Relaxed surfaces of Ti3W (P21/m)

Miller indices refer to the conventional cell with roughly a = 6.6 Å, b = 3.2 Å, c = 7.1 Å, beta = 115.7°. A slab's termination, or an adsorbate's site, needn't be the most stable one. Unless it was free, the lattice is the bulk crystal's, which may come from another functional.

A (001) slab with CO added as an adsorbate (COTi24W8), relaxed in r2SCAN with the first 16 atoms held:
34
Lattice="6.3303 0 0 0 6.6518 0 0 0 25.9733" pbc="T T F"
Ti 2.374 0.862 6.322
Ti 5.539 0.862 6.322
Ti 2.374 4.065 6.269
Ti 5.539 4.065 6.269
W 0.791 2.509 7.721
W 3.956 2.509 7.721
Ti 0.791 5.75 7.842
Ti 3.956 5.75 7.842
Ti 2.374 0.943 9.317
Ti 5.539 0.943 9.317
W 2.374 4.075 9.26
W 5.539 4.075 9.26
Ti 0.791 5.704 10.79
Ti 3.956 5.704 10.79
Ti 0.791 2.726 10.961
Ti 3.956 2.726 10.961
Ti 2.374 0.817 12.527
Ti 5.539 0.808 12.525
Ti 2.374 4.479 12.659
Ti 5.539 4.479 12.693
Ti 0.753 2.563 14.176
Ti 3.994 2.563 14.176
W 0.779 6.124 14.233
W 3.968 6.125 14.233
Ti 2.374 4.426 15.536
Ti 5.539 4.44 15.591
W 2.374 1.01 15.776
W 5.539 0.993 15.801
Ti 0.849 2.718 17.201
Ti 3.898 2.718 17.201
Ti 0.926 5.985 17.348
Ti 3.821 5.985 17.348
C 2.373 4.27 17.676
O 2.374 5.361 18.602

A (001) slab with CO added as an adsorbate (COTi24W8), relaxed in r2SCAN with the first 16 atoms held:
34
Lattice="6.3303 0 0 0 6.6518 0 0 0 25.9733" pbc="T T F"
Ti 2.374 0.862 6.322
Ti 5.539 0.862 6.322
Ti 2.374 4.065 6.269
Ti 5.539 4.065 6.269
W 0.791 2.509 7.721
W 3.956 2.509 7.721
Ti 0.791 5.75 7.842
Ti 3.956 5.75 7.842
Ti 2.374 0.943 9.317
Ti 5.539 0.943 9.317
W 2.374 4.075 9.26
W 5.539 4.075 9.26
Ti 0.791 5.704 10.79
Ti 3.956 5.704 10.79
Ti 0.791 2.726 10.961
Ti 3.956 2.726 10.961
Ti 2.374 0.827 12.516
Ti 5.539 0.815 12.505
Ti 2.373 4.489 12.687
Ti 5.539 4.502 12.705
Ti 0.741 2.624 14.154
Ti 4.005 2.624 14.155
W 0.787 6.106 14.191
W 3.96 6.106 14.191
W 2.373 1.049 15.616
Ti 2.373 4.483 15.612
Ti 5.538 4.489 15.7
W 5.538 1.046 15.76
Ti 0.886 2.579 17.308
Ti 3.859 2.578 17.308
Ti 0.843 6.247 17.284
Ti 3.902 6.248 17.285
C 2.372 1.003 17.86
O 2.372 2.276 18.584

A (001) slab with F added as an adsorbate (FTi24W8), relaxed in r2SCAN with the first 16 atoms held:
33
Lattice="6.3303 0 0 0 6.6518 0 0 0 25.9733" pbc="T T F"
Ti 2.374 0.862 6.322
Ti 5.539 0.862 6.322
Ti 2.374 4.065 6.269
Ti 5.539 4.065 6.269
W 0.791 2.509 7.721
W 3.956 2.509 7.721
Ti 0.791 5.75 7.842
Ti 3.956 5.75 7.842
Ti 2.374 0.943 9.317
Ti 5.539 0.943 9.317
W 2.374 4.075 9.26
W 5.539 4.075 9.26
Ti 0.791 5.704 10.79
Ti 3.956 5.704 10.79
Ti 0.791 2.726 10.961
Ti 3.956 2.726 10.961
Ti 2.374 0.813 12.532
Ti 5.539 0.827 12.519
Ti 2.374 4.496 12.69
Ti 5.539 4.488 12.677
Ti 0.815 2.608 14.141
Ti 3.932 2.608 14.141
W 0.799 6.112 14.223
W 3.949 6.112 14.223
Ti 5.539 4.429 15.583
W 5.539 1.029 15.71
Ti 2.374 4.487 15.676
W 2.374 1.004 15.778
Ti 0.776 2.668 17.09
Ti 3.972 2.668 17.09
Ti 0.661 6.159 17.359
Ti 4.087 6.159 17.359
F 5.539 6.012 18.759

A (001) slab with F added as an adsorbate (FTi24W8), relaxed in r2SCAN with the first 16 atoms held:
33
Lattice="6.3303 0 0 0 6.6518 0 0 0 25.9733" pbc="T T F"
Ti 2.374 0.862 6.322
Ti 5.539 0.862 6.322
Ti 2.374 4.065 6.269
Ti 5.539 4.065 6.269
W 0.791 2.509 7.721
W 3.956 2.509 7.721
Ti 0.791 5.75 7.842
Ti 3.956 5.75 7.842
Ti 2.374 0.943 9.317
Ti 5.539 0.943 9.317
W 2.374 4.075 9.26
W 5.539 4.075 9.26
Ti 0.791 5.704 10.79
Ti 3.956 5.704 10.79
Ti 0.791 2.726 10.961
Ti 3.956 2.726 10.961
Ti 2.366 0.821 12.523
Ti 5.547 0.821 12.523
Ti 2.368 4.49 12.685
Ti 5.544 4.49 12.685
Ti 3.956 2.607 14.134
Ti 0.791 2.597 14.156
W 0.791 6.121 14.217
W 3.956 6.118 14.215
Ti 2.377 4.451 15.617
Ti 5.536 4.451 15.617
W 2.371 1.033 15.754
W 5.542 1.033 15.754
Ti 0.791 2.698 17.139
Ti 3.956 2.675 17.107
Ti 3.956 6.147 17.217
Ti 0.791 6.135 17.401
F 0.791 6.091 19.211
